Relaxed structures from a DFT study of an O vacancy holding one H in amorphous InGaZnO4

They can include metastable forms and reference structures, such as a clean host or a free molecule. Learned potentials proposed many of the starting structures, and made any amorphous part.

A periodic cell (24 Ga, 24 In, 96 O and 24 Zn atoms), relaxed in r2SCAN:
168
Lattice="12.9229 0 0 0 12.9229 0 0 0 12.9229" pbc="T T T"
O 5.631 0.662 0.03
O 10.733 6.09 0.117
In 10.084 8.028 0.135
Zn 7.248 12.374 0.11
Ga 6.484 4.623 0.164
O 8.052 8.659 0.443
O 11.499 9.442 0.538
In 3.639 0.472 0.664
O 1.385 4.239 0.78
O 10.957 0.228 1.106
O 7.8 5.589 1.103
Ga 6.932 7.28 1.086
Ga 3.329 4.038 1.171
O 3.585 11.051 1.221
O 8.128 0.777 1.307
O 5.125 7.866 1.259
O 0.365 11.353 1.394
Ga 12.908 0.252 1.472
O 6.153 3.448 1.613
In 9.626 4.634 1.569
O 6.891 10.994 1.586
Zn 6.37 1.449 1.798
O 11.366 3.04 1.763
Ga 2.058 6.873 1.813
O 1.907 0.62 1.897
O 3.478 5.741 2.093
Ga 9.468 0.01 2.21
Ga 5.221 11.279 2.184
In 12.788 4.602 2.335
O 9.977 8.375 2.387
Zn 11.277 9.896 2.408
Zn 2.099 11.534 2.377
O 4.845 0.127 2.484
O 2.546 8.534 2.506
In 8.176 9.576 2.522
O 3.402 3.212 2.835
Ga 4.375 8.407 2.837
O 9.679 11.168 2.825
O 0.687 6.419 2.918
O 7.229 7.662 2.928
O 10.961 5.38 3.023
O 12.656 0.59 3.343
Ga 6.901 3.65 3.346
O 8.726 3.934 3.457
O 4.982 10.023 3.474
In 1.934 1.959 3.613
Zn 10.605 7.083 3.614
O 9.727 0.838 3.846
O 6.524 1.854 3.821
In 11.309 2.186 3.784
Zn 3.986 4.888 3.797
O 0.311 3.262 3.896
Zn 1.457 9.276 3.986
O 12.432 9.802 3.962
O 5.932 4.99 4.135
O 1.831 11.223 4.217
Ga 6.459 6.741 4.318
Zn 4.978 0.801 4.359
O 4.753 7.471 4.372
In 12.727 11.88 4.614
O 8.05 9.846 4.721
Zn 8.098 1.267 4.84
Zn 9.322 11.486 4.77
O 3.159 1.032 4.914
Zn 1.047 6.383 4.861
Zn 5.989 10.256 5.075
O 2.884 5.49 5.32
Zn 9.388 4.074 5.375
O 10.35 7.835 5.405
O 1.783 8.091 5.482
O 5.041 12.054 5.511
Zn 11.518 9.379 5.675
O 11.106 2.884 5.782
Zn 3.567 7.339 5.847
O 11 11.408 5.807
O 8.059 2.834 5.93
Zn 12.891 3.847 5.948
O 12.546 5.703 5.859
O 7.329 7.173 5.867
Ga 8.649 8.477 5.858
In 2.837 12.196 5.942
O 8.143 12.5 5.946
O 1.737 3.01 6.388
O 0.663 12.758 6.367
Ga 2.857 4.4 6.8
Zn 11.054 6.358 6.809
O 5.884 9.706 6.87
Zn 6.314 12.229 6.906
O 2.585 10.497 7.041
O 9.68 4.986 7.122
Zn 1.362 9.038 7.125
O 4.529 3.844 7.332
O 12.484 9.587 7.302
O 6.163 1.225 7.415
Ga 7.675 2.216 7.563
O 4.163 7.677 7.677
O 8.677 8.788 7.678
Zn 4.201 9.858 7.713
In 12.336 11.617 7.748
In 1.019 1.564 7.769
In 6.561 7.982 7.785
In 9.107 12.198 7.806
O 2.929 0.602 7.902
In 10.849 2.571 7.952
O 9.185 1.32 8.199
O 12.76 3.379 8.185
O 2.191 5.412 8.234
In 4.472 1.95 8.254
O 12.029 0.748 8.469
O 11.241 7.223 8.493
Zn 5.827 4.595 8.569
O 7.219 11.743 8.559
Ga 8.748 4.97 8.718
O 7.002 6.123 8.728
O 7.492 3.541 8.825
O 10.505 11.122 8.784
Ga 2.984 6.951 8.894
O 1.504 8.113 9.026
In 10.258 9.038 9.131
Zn 0.758 4.58 9.29
O 0.884 11.668 9.418
O 4.116 10.733 9.451
O 10.092 3.616 9.648
Ga 12.691 7.485 9.553
O 6.3 8.573 9.829
In 2.904 12.472 9.788
O 4.886 0.582 9.956
O 4.703 3.385 9.964
Ga 6.528 12.52 10.027
Zn 0.872 9.886 10.105
O 1.432 1.409 10.153
O 9.148 5.888 10.286
O 3.871 6.411 10.42
O 12.078 8.999 10.367
In 12.577 0.327 10.485
O 12.823 5.947 10.587
Ga 5.273 9.871 10.564
In 7.553 7.119 10.667
O 7.446 0.963 10.836
In 8.77 2.526 10.912
O 1.981 4.316 10.939
Ga 3.796 4.628 10.917
O 9.152 8.608 10.947
In 10.796 5.005 11.228
O 6.467 11.104 11.292
O 10.647 1.222 11.401
In 5.599 2.044 11.426
O 6.999 3.558 11.708
O 11.921 11.698 11.676
O 4.144 9.194 11.849
Zn 8.091 10.001 11.778
O 12.448 3.784 11.931
O 2.921 12.259 11.878
In 1.469 2.512 11.976
O 1.385 9.813 12.001
Ga 0.919 5.362 12.157
O 6.311 6.569 12.236
Ga 10.408 12.524 12.337
In 4.171 7.151 12.443
O 8.935 11.566 12.43
Ga 3.011 10.502 12.463
O 9.77 3.492 12.582
O 4.428 4.847 12.672
Ga 12.779 10.455 12.744
O 0.031 1.293 12.823
O 3.394 2.441 12.801
Ga 11.359 2.444 12.852
O 1.95 6.801 12.855

A periodic cell (24 Ga, 24 In, 96 O and 24 Zn atoms), relaxed in r2SCAN:
168
Lattice="12.9229 0 0 0 12.9229 0 0 0 12.9229" pbc="T T T"
Zn 7.135 12.061 0.009
Ga 6.419 4.602 0.186
O 11.242 9.341 0.239
In 3.581 0.502 0.662
O 1.263 4.323 0.676
O 8.604 8.282 0.651
In 10.651 7.431 0.98
O 10.887 0.262 1.097
Ga 3.185 4.067 1.138
O 7.788 5.517 1.067
Ga 7.051 7.25 1.102
O 8.032 0.561 1.181
O 5.213 7.8 1.334
O 3.493 11.013 1.256
Ga 12.835 0.161 1.437
O 6.867 10.715 1.52
O 6.295 3.38 1.64
In 9.355 4.283 1.65
O 0.149 11.264 1.634
Zn 6.367 1.374 1.732
O 11.207 3.032 1.731
Ga 1.991 6.927 1.814
O 1.84 0.581 1.863
In 12.592 4.694 2.077
O 3.352 5.734 2.101
Ga 5.212 11.178 2.122
Ga 9.393 12.896 2.176
Zn 11.549 10.122 2.272
O 4.875 0.038 2.425
O 10.707 5.748 2.411
Zn 1.996 11.511 2.384
O 2.54 8.524 2.571
In 8.373 9.47 2.564
O 3.321 3.201 2.781
O 0.517 6.483 2.823
Ga 4.375 8.391 2.846
O 10.439 8.495 2.757
O 9.711 11.16 2.793
O 7.377 7.575 2.965
O 12.658 0.656 3.357
Ga 6.84 3.567 3.447
O 4.929 10.016 3.494
In 1.798 1.99 3.557
O 8.697 3.879 3.58
O 0.178 3.399 3.737
O 9.633 0.87 3.781
O 6.479 1.774 3.807
In 11.258 2.168 3.766
Zn 3.94 4.863 3.755
Zn 10.987 6.96 3.932
Zn 1.487 9.331 4.044
O 5.883 4.963 4.127
O 12.499 9.841 4.071
Zn 4.874 0.761 4.269
Ga 6.462 6.711 4.314
O 1.862 11.269 4.261
O 4.758 7.432 4.362
In 12.732 11.911 4.619
O 8.021 9.856 4.687
Zn 9.314 11.488 4.746
O 3.073 1.078 4.848
Zn 1.01 6.37 4.755
Zn 8.042 1.25 4.873
Zn 5.944 10.29 5.073
O 2.796 5.494 5.249
O 12.177 5.812 5.38
Zn 9.334 4.045 5.515
O 10.31 7.875 5.536
O 1.748 8.034 5.48
O 4.972 12.091 5.511
Zn 11.454 9.458 5.675
O 11.058 2.91 5.762
Zn 12.783 3.954 5.791
Zn 3.549 7.316 5.818
Ga 8.583 8.483 5.829
O 10.965 11.472 5.798
O 7.921 2.862 5.916
O 7.271 7.174 5.887
O 8.093 12.485 5.911
In 2.801 12.26 5.959
O 1.612 3.096 6.264
O 0.618 12.808 6.388
Ga 2.794 4.423 6.749
Zn 10.994 6.405 6.836
O 5.804 9.762 6.878
Zn 6.261 12.282 6.88
Zn 1.298 9.07 7.032
O 2.53 10.524 7.044
O 9.659 5.023 7.189
O 4.47 3.929 7.336
O 12.448 9.627 7.318
O 6.121 1.268 7.423
Ga 7.626 2.263 7.584
O 4.155 7.661 7.633
O 8.574 8.88 7.62
In 0.963 1.646 7.713
Zn 4.138 9.871 7.735
In 6.508 8.041 7.803
In 12.355 11.65 7.807
In 9.062 12.222 7.773
O 2.872 0.7 7.868
In 10.846 2.589 7.995
O 9.166 1.357 8.108
O 12.721 3.493 8.101
In 4.433 2.027 8.232
O 2.123 5.463 8.158
O 12.04 0.81 8.537
O 11.281 7.325 8.451
O 7.163 11.784 8.521
Zn 5.785 4.671 8.626
O 10.486 11.184 8.74
O 7.444 3.599 8.832
Ga 8.72 5.026 8.8
O 7.02 6.186 8.777
Ga 3.008 6.927 8.87
O 1.558 8.16 8.989
In 10.192 9.106 8.989
Zn 0.75 4.608 9.297
O 0.902 11.69 9.448
Ga 12.721 7.637 9.511
O 10.034 3.648 9.636
O 3.725 10.575 9.572
O 6.072 8.585 9.815
In 2.849 12.647 9.844
O 4.807 0.631 9.889
Zn 1.736 9.95 9.869
O 4.642 3.443 9.976
Ga 6.484 12.57 9.988
O 1.434 1.479 10.156
O 12.024 9.108 10.324
O 9.164 5.925 10.396
O 12.835 6.031 10.439
O 3.875 6.427 10.416
In 12.614 0.336 10.546
O 8.999 8.755 10.63
Ga 5.178 9.93 10.633
O 7.38 1.059 10.711
In 7.556 7.282 10.662
In 8.707 2.596 10.92
O 1.904 4.467 10.982
Ga 3.729 4.662 10.97
In 10.889 5.021 11.158
O 6.163 11.315 11.283
O 10.486 1.24 11.427
In 5.552 2.058 11.394
O 12.326 3.54 11.658
O 6.941 3.579 11.709
O 11.822 11.719 11.655
O 1.325 9.799 11.825
Ga 12.425 9.989 11.905
O 2.822 12.28 11.918
In 1.348 2.634 11.967
O 4.092 9.241 11.963
Ga 0.788 5.667 12.178
O 6.362 6.688 12.252
Zn 9.294 9.628 12.257
Ga 10.313 12.547 12.335
O 8.925 11.457 12.362
In 4.232 7.205 12.463
Ga 2.864 10.516 12.516
O 9.747 3.633 12.559
O 4.441 4.884 12.714
O 12.902 1.246 12.798
Ga 11.284 2.408 12.778
O 3.276 2.504 12.802
O 5.549 0.699 12.917
O 11.903 6.014 12.912
O 2.01 6.936 12.863

A periodic cell (24 Ga, 1 H, 24 In, 95 O and 24 Zn atoms, charge +1), relaxed in r2SCAN:
168
Lattice="12.9229 0 0 0 12.9229 0 0 0 12.9229" pbc="T T T"
O 5.539 0.718 0.004
O 11.917 6.032 0.007
Ga 6.414 4.574 0.222
O 11.281 9.375 0.335
In 3.559 0.543 0.652
O 1.267 4.318 0.669
O 8.707 8.33 0.852
O 10.899 0.156 1.11
Ga 3.186 4.078 1.144
O 7.778 5.508 1.085
Ga 7.09 7.242 1.122
In 10.762 7.443 1.095
O 8.024 0.539 1.215
O 3.435 11.018 1.272
Ga 12.845 0.203 1.415
O 5.234 7.789 1.365
O 6.745 10.778 1.42
O 0.221 11.309 1.52
In 9.339 4.248 1.638
O 11.194 2.983 1.703
O 6.321 3.356 1.663
Zn 6.358 1.355 1.756
Ga 1.973 6.914 1.821
O 1.825 0.642 1.861
In 12.592 4.638 2.049
O 3.343 5.736 2.117
Ga 5.119 11.216 2.106
Zn 11.586 10.288 2.15
Ga 9.394 12.813 2.156
O 4.815 0.069 2.432
O 10.695 5.696 2.424
Zn 1.978 11.575 2.413
O 2.522 8.513 2.575
In 8.043 9.609 2.561
O 9.686 11.011 2.734
O 3.325 3.205 2.786
O 0.5 6.437 2.839
H 10.997 8.234 2.775
Ga 4.354 8.378 2.85
O 7.388 7.593 2.993
O 12.637 0.642 3.345
Ga 6.854 3.542 3.476
O 5 9.996 3.454
In 1.79 2.013 3.574
O 8.727 3.799 3.574
O 0.143 3.382 3.74
O 9.639 0.741 3.791
O 6.469 1.753 3.825
In 11.216 2.134 3.76
Zn 3.954 4.855 3.761
O 12.404 9.876 3.94
Zn 11.176 6.791 3.972
Zn 1.411 9.323 4.002
O 5.9 4.959 4.121
Zn 4.85 0.775 4.287
Ga 6.448 6.71 4.321
O 1.812 11.249 4.274
O 4.75 7.441 4.375
In 12.707 11.929 4.64
O 8.003 9.87 4.688
Zn 9.312 11.482 4.731
O 3.043 1.06 4.85
Zn 1.057 6.324 4.76
Zn 8.044 1.223 4.866
Zn 5.864 10.297 5.104
O 2.817 5.491 5.26
O 12.205 5.799 5.417
O 10.319 7.877 5.39
O 1.722 8.037 5.442
Zn 9.336 4.028 5.526
O 4.948 12.094 5.517
Zn 11.446 9.468 5.63
O 11.044 2.88 5.762
Zn 12.77 3.915 5.81
Zn 3.532 7.333 5.825
Ga 8.594 8.464 5.792
O 10.946 11.465 5.786
O 7.918 2.844 5.904
O 7.27 7.175 5.882
O 8.082 12.469 5.907
In 2.779 12.252 5.973
O 1.618 3.094 6.266
O 0.603 12.81 6.402
Ga 2.798 4.42 6.762
Zn 10.975 6.444 6.833
O 5.805 9.772 6.896
Zn 6.26 12.282 6.875
Zn 1.315 9.059 7.019
O 2.539 10.515 7.053
O 9.637 5.071 7.153
O 12.469 9.643 7.241
O 4.476 3.923 7.333
O 6.122 1.26 7.44
Ga 7.626 2.257 7.578
O 4.14 7.672 7.636
O 8.605 8.843 7.592
In 0.968 1.643 7.724
In 6.513 8.039 7.786
Zn 4.141 9.864 7.765
In 12.362 11.636 7.825
In 9.068 12.209 7.758
O 2.873 0.693 7.868
In 10.853 2.556 8.018
O 9.162 1.345 8.108
O 12.717 3.49 8.092
In 4.429 2.03 8.231
O 2.126 5.466 8.165
O 11.285 7.376 8.428
O 7.173 11.781 8.512
O 12.046 0.798 8.561
Zn 5.783 4.665 8.634
O 10.487 11.167 8.731
O 7.454 3.597 8.826
Ga 8.719 5.037 8.773
O 7.009 6.185 8.766
Ga 3.008 6.931 8.883
O 1.549 8.165 8.987
In 10.157 9.107 9.034
Zn 0.742 4.617 9.292
Ga 12.714 7.654 9.515
O 0.91 11.683 9.455
O 10.034 3.664 9.62
O 3.724 10.58 9.588
O 6.071 8.603 9.794
In 2.86 12.649 9.847
O 4.805 0.649 9.89
Zn 1.759 9.946 9.868
O 4.642 3.462 9.98
Ga 6.484 12.592 9.958
O 1.446 1.488 10.151
O 9.176 5.962 10.348
O 12.822 6.042 10.433
O 3.884 6.449 10.433
O 11.984 9.084 10.376
In 12.646 0.321 10.56
In 7.545 7.29 10.633
Ga 5.186 9.939 10.643
O 7.378 1.058 10.737
O 8.984 8.77 10.697
In 8.691 2.62 10.898
O 1.909 4.493 10.981
Ga 3.739 4.684 10.984
In 10.881 5.059 11.146
O 6.16 11.343 11.256
O 10.45 1.255 11.447
In 5.546 2.07 11.395
O 12.326 3.575 11.641
O 11.794 11.708 11.624
O 6.934 3.595 11.715
O 1.325 9.793 11.815
In 1.349 2.657 11.949
Ga 12.432 10.001 11.922
O 2.808 12.297 11.925
O 4.104 9.27 11.989
Ga 0.792 5.683 12.171
O 6.406 6.78 12.272
Zn 9.283 9.615 12.337
Ga 10.3 12.546 12.321
O 8.918 11.448 12.413
O 9.743 3.676 12.535
In 4.258 7.233 12.479
Ga 2.845 10.529 12.52
Ga 11.275 2.442 12.731
O 4.469 4.912 12.73
O 12.883 1.262 12.761
O 3.283 2.539 12.785
O 2.012 6.938 12.874
Zn 7.115 12.135 12.865

A periodic cell (24 Ga, 1 H, 24 In, 95 O and 24 Zn atoms, charge +1), relaxed in HSE06:
168
Lattice="12.9229 0 0 0 12.9229 0 0 0 12.9229" pbc="T T T"
Ga 6.382 4.48 0.284
O 11.291 9.388 0.316
In 3.554 0.565 0.642
O 1.226 4.344 0.685
O 8.731 8.322 0.858
O 10.898 0.134 1.121
O 7.714 5.501 1.06
Ga 7.074 7.251 1.088
In 10.782 7.464 1.091
O 8.008 0.483 1.221
Ga 3.145 4.077 1.163
O 3.425 11.002 1.27
Ga 12.841 0.206 1.417
O 5.201 7.756 1.367
O 6.73 10.737 1.42
O 0.226 11.322 1.512
O 11.178 2.994 1.723
O 6.334 3.308 1.717
In 9.319 4.294 1.651
Zn 6.36 1.322 1.766
Ga 1.964 6.905 1.817
O 1.827 0.645 1.855
In 12.585 4.625 2.08
O 3.316 5.717 2.128
Zn 11.592 10.3 2.139
Ga 5.105 11.195 2.093
Ga 9.394 12.802 2.159
O 4.811 0.049 2.411
O 10.702 5.705 2.407
Zn 1.978 11.588 2.41
O 2.513 8.493 2.581
In 8.047 9.593 2.552
O 9.672 11.003 2.727
O 3.3 3.204 2.799
O 0.496 6.423 2.845
H 11.038 8.243 2.753
Ga 4.343 8.362 2.85
O 7.366 7.592 2.963
O 12.639 0.629 3.349
O 4.982 9.985 3.445
Ga 6.863 3.513 3.529
In 1.789 1.997 3.566
O 8.722 3.824 3.571
O 0.145 3.354 3.737
O 9.639 0.754 3.772
O 6.468 1.724 3.847
In 11.223 2.117 3.76
Zn 3.953 4.847 3.77
O 12.412 9.885 3.927
Zn 11.196 6.78 3.97
Zn 1.413 9.322 4.001
O 5.902 4.947 4.123
Zn 4.837 0.751 4.276
Ga 6.448 6.701 4.301
O 1.81 11.253 4.275
O 4.751 7.428 4.37
In 12.718 11.924 4.644
O 8.015 9.852 4.669
Zn 9.314 11.459 4.729
O 3.025 1.043 4.844
Zn 1.065 6.329 4.77
Zn 8.058 1.211 4.873
Zn 5.838 10.291 5.097
O 2.815 5.479 5.278
O 12.215 5.789 5.424
O 10.33 7.879 5.374
O 1.73 8.039 5.445
Zn 9.352 4.011 5.542
O 4.94 12.089 5.524
Zn 11.459 9.475 5.619
O 11.047 2.862 5.757
Zn 12.76 3.897 5.8
Zn 3.537 7.32 5.826
Ga 8.601 8.452 5.772
O 10.959 11.469 5.756
O 7.905 2.853 5.884
O 7.278 7.169 5.855
O 8.097 12.459 5.907
In 2.774 12.249 5.974
O 1.602 3.097 6.293
O 0.602 12.807 6.412
Ga 2.784 4.417 6.779
Zn 10.97 6.447 6.834
O 5.804 9.745 6.878
Zn 6.271 12.312 6.86
Zn 1.341 9.07 7.02
O 2.569 10.523 7.051
O 9.647 5.066 7.169
O 12.502 9.677 7.211
O 6.124 1.283 7.435
O 4.453 3.916 7.361
Ga 7.627 2.278 7.566
O 4.125 7.661 7.646
O 8.617 8.819 7.571
In 0.963 1.635 7.723
In 6.536 8.041 7.765
Zn 4.155 9.845 7.779
In 12.371 11.639 7.828
In 9.065 12.229 7.757
O 2.867 0.715 7.887
O 9.173 1.36 8.055
In 10.862 2.547 8.064
O 12.716 3.456 8.129
In 4.434 2.029 8.236
O 2.122 5.463 8.18
O 11.307 7.415 8.406
O 7.181 11.798 8.5
O 12.059 0.787 8.591
Zn 5.779 4.676 8.632
O 10.484 11.16 8.677
O 7.444 3.618 8.802
Ga 8.716 5.037 8.777
O 7.01 6.203 8.759
Ga 3.002 6.924 8.895
O 1.552 8.166 8.996
In 10.159 9.113 9.014
Zn 0.739 4.618 9.305
O 0.931 11.688 9.449
Ga 12.714 7.663 9.52
O 10.013 3.652 9.648
O 3.735 10.594 9.592
O 6.087 8.636 9.753
O 4.817 0.64 9.872
Zn 1.777 9.948 9.871
In 2.877 12.652 9.85
O 4.64 3.453 10.006
Ga 6.499 12.589 9.952
O 1.457 1.483 10.191
O 9.181 5.973 10.334
O 12.815 6.047 10.427
O 3.877 6.432 10.444
O 11.992 9.103 10.361
In 12.698 0.299 10.566
In 7.557 7.321 10.6
Ga 5.197 9.94 10.638
O 7.389 1.078 10.687
O 9.002 8.78 10.671
In 8.7 2.626 10.954
O 1.906 4.498 11.006
Ga 3.739 4.671 11.016
In 10.864 5.075 11.16
O 6.17 11.346 11.248
In 5.576 2.052 11.358
O 10.401 1.288 11.509
O 11.796 11.729 11.61
O 6.938 3.569 11.749
O 12.309 3.597 11.659
O 1.325 9.819 11.812
Ga 12.433 10.016 11.907
O 2.829 12.304 11.924
In 1.319 2.673 11.961
O 4.101 9.277 11.972
Ga 0.771 5.696 12.175
O 6.416 6.944 12.238
Zn 9.301 9.603 12.327
Ga 10.305 12.557 12.327
O 8.939 11.44 12.384
In 4.274 7.247 12.463
Ga 2.851 10.538 12.514
O 9.74 3.72 12.566
O 4.499 4.91 12.749
O 12.863 1.279 12.774
Ga 11.264 2.468 12.754
O 3.224 2.565 12.823
O 5.516 0.753 12.914
O 11.89 6.081 12.891
O 2.01 6.932 12.876
Zn 7.131 12.083 12.872

A periodic cell (24 Ga, 24 In, 96 O and 24 Zn atoms), relaxed in HSE06:
168
Lattice="12.9229 0 0 0 12.9229 0 0 0 12.9229" pbc="T T T"
Zn 7.162 12.008 0.011
Ga 6.406 4.554 0.217
O 11.253 9.351 0.231
In 3.572 0.525 0.65
O 1.223 4.357 0.692
O 8.616 8.277 0.655
In 10.657 7.447 0.97
O 10.882 0.236 1.111
O 7.756 5.511 1.057
Ga 7.045 7.252 1.078
O 8.017 0.511 1.179
Ga 3.151 4.07 1.151
O 5.198 7.78 1.329
O 3.485 10.999 1.255
Ga 12.827 0.165 1.447
O 6.851 10.682 1.513
O 0.152 11.276 1.632
Zn 6.369 1.355 1.725
O 6.317 3.353 1.662
In 9.347 4.313 1.663
O 11.193 3.039 1.751
Ga 1.986 6.918 1.808
O 1.842 0.586 1.863
In 12.59 4.681 2.111
O 3.337 5.723 2.103
Ga 5.2 11.163 2.107
Ga 9.387 12.881 2.178
Zn 11.547 10.129 2.268
O 4.872 0.024 2.4
O 10.721 5.754 2.391
Zn 1.995 11.528 2.383
O 2.541 8.505 2.571
In 8.369 9.454 2.563
O 10.443 8.492 2.742
O 3.295 3.21 2.793
O 0.52 6.471 2.828
Ga 4.373 8.377 2.84
O 9.687 11.147 2.791
O 7.365 7.573 2.945
O 12.656 0.642 3.365
In 1.802 1.976 3.548
Ga 6.845 3.549 3.468
O 4.931 10.003 3.481
O 8.694 3.895 3.578
O 0.177 3.367 3.735
O 9.627 0.879 3.761
O 6.478 1.758 3.814
In 11.26 2.147 3.768
Zn 3.938 4.864 3.761
Zn 11.001 6.969 3.918
Zn 1.49 9.327 4.034
O 5.887 4.955 4.122
O 12.505 9.846 4.057
Zn 4.867 0.741 4.252
Ga 6.464 6.703 4.299
O 1.861 11.269 4.263
O 4.76 7.42 4.353
In 12.745 11.903 4.623
O 8.029 9.839 4.682
O 3.06 1.061 4.84
Zn 1.019 6.379 4.764
Zn 9.316 11.465 4.75
Zn 8.049 1.241 4.873
Zn 5.928 10.281 5.07
O 2.798 5.488 5.265
O 12.187 5.806 5.385
Zn 9.343 4.026 5.529
O 10.317 7.879 5.524
O 1.76 8.04 5.478
O 4.971 12.088 5.515
Zn 11.469 9.463 5.67
O 11.061 2.891 5.761
Zn 12.774 3.939 5.772
Zn 3.558 7.309 5.819
Ga 8.586 8.469 5.82
O 10.981 11.473 5.771
O 7.917 2.858 5.908
O 7.272 7.169 5.869
O 8.109 12.479 5.917
In 2.802 12.256 5.955
O 1.596 3.103 6.285
O 0.62 12.803 6.394
Ga 2.781 4.422 6.763
Zn 10.988 6.413 6.832
O 5.805 9.74 6.869
Zn 6.273 12.312 6.869
Zn 1.331 9.083 7.03
O 2.563 10.538 7.045
O 9.665 5.022 7.199
O 12.488 9.656 7.288
O 6.121 1.286 7.434
O 4.447 3.921 7.36
Ga 7.628 2.274 7.58
O 4.142 7.654 7.644
O 8.58 8.849 7.611
In 0.956 1.635 7.699
In 6.523 8.043 7.794
Zn 4.153 9.86 7.756
In 12.362 11.649 7.807
In 9.057 12.237 7.781
O 2.862 0.726 7.891
In 10.854 2.58 8.026
O 9.176 1.365 8.075
O 12.724 3.452 8.14
In 4.434 2.028 8.241
O 2.119 5.462 8.17
O 11.299 7.367 8.428
O 7.169 11.801 8.517
O 12.048 0.794 8.553
Zn 5.78 4.679 8.621
O 10.481 11.166 8.688
O 7.436 3.617 8.806
Ga 8.715 5.024 8.798
O 7.016 6.199 8.772
Ga 3.002 6.923 8.881
O 1.56 8.164 8.997
In 10.18 9.103 8.987
Zn 0.749 4.607 9.308
O 0.917 11.696 9.443
Ga 12.72 7.649 9.514
O 3.735 10.589 9.584
O 10.017 3.636 9.654
O 6.083 8.608 9.794
O 4.813 0.629 9.88
Zn 1.752 9.955 9.873
In 2.856 12.656 9.854
O 4.637 3.438 9.997
Ga 6.491 12.575 9.986
O 1.434 1.469 10.204
O 12.021 9.118 10.323
O 9.169 5.934 10.376
O 12.83 6.037 10.427
O 3.865 6.413 10.426
In 12.645 0.32 10.544
In 7.554 7.29 10.64
O 8.998 8.75 10.62
Ga 5.188 9.934 10.636
O 7.391 1.081 10.67
In 8.722 2.598 10.964
O 1.898 4.47 11.004
Ga 3.723 4.653 10.996
In 10.873 5.034 11.164
O 6.172 11.324 11.279
In 5.585 2.058 11.361
O 10.466 1.263 11.469
O 11.831 11.736 11.647
O 6.954 3.571 11.724
O 12.312 3.565 11.675
O 1.328 9.821 11.824
Ga 12.429 10 11.898
O 2.842 12.283 11.92
In 1.317 2.65 11.98
O 4.097 9.245 11.957
Ga 0.765 5.68 12.18
O 6.367 6.752 12.229
Zn 9.309 9.617 12.25
O 8.951 11.451 12.328
Ga 10.325 12.556 12.343
In 4.243 7.212 12.451
Ga 2.873 10.521 12.512
O 9.746 3.662 12.583
O 4.462 4.878 12.727
O 12.882 1.271 12.828
Ga 11.28 2.434 12.795
O 3.211 2.53 12.843
O 5.518 0.751 12.902
O 11.869 6.065 12.864
O 2.009 6.931 12.862
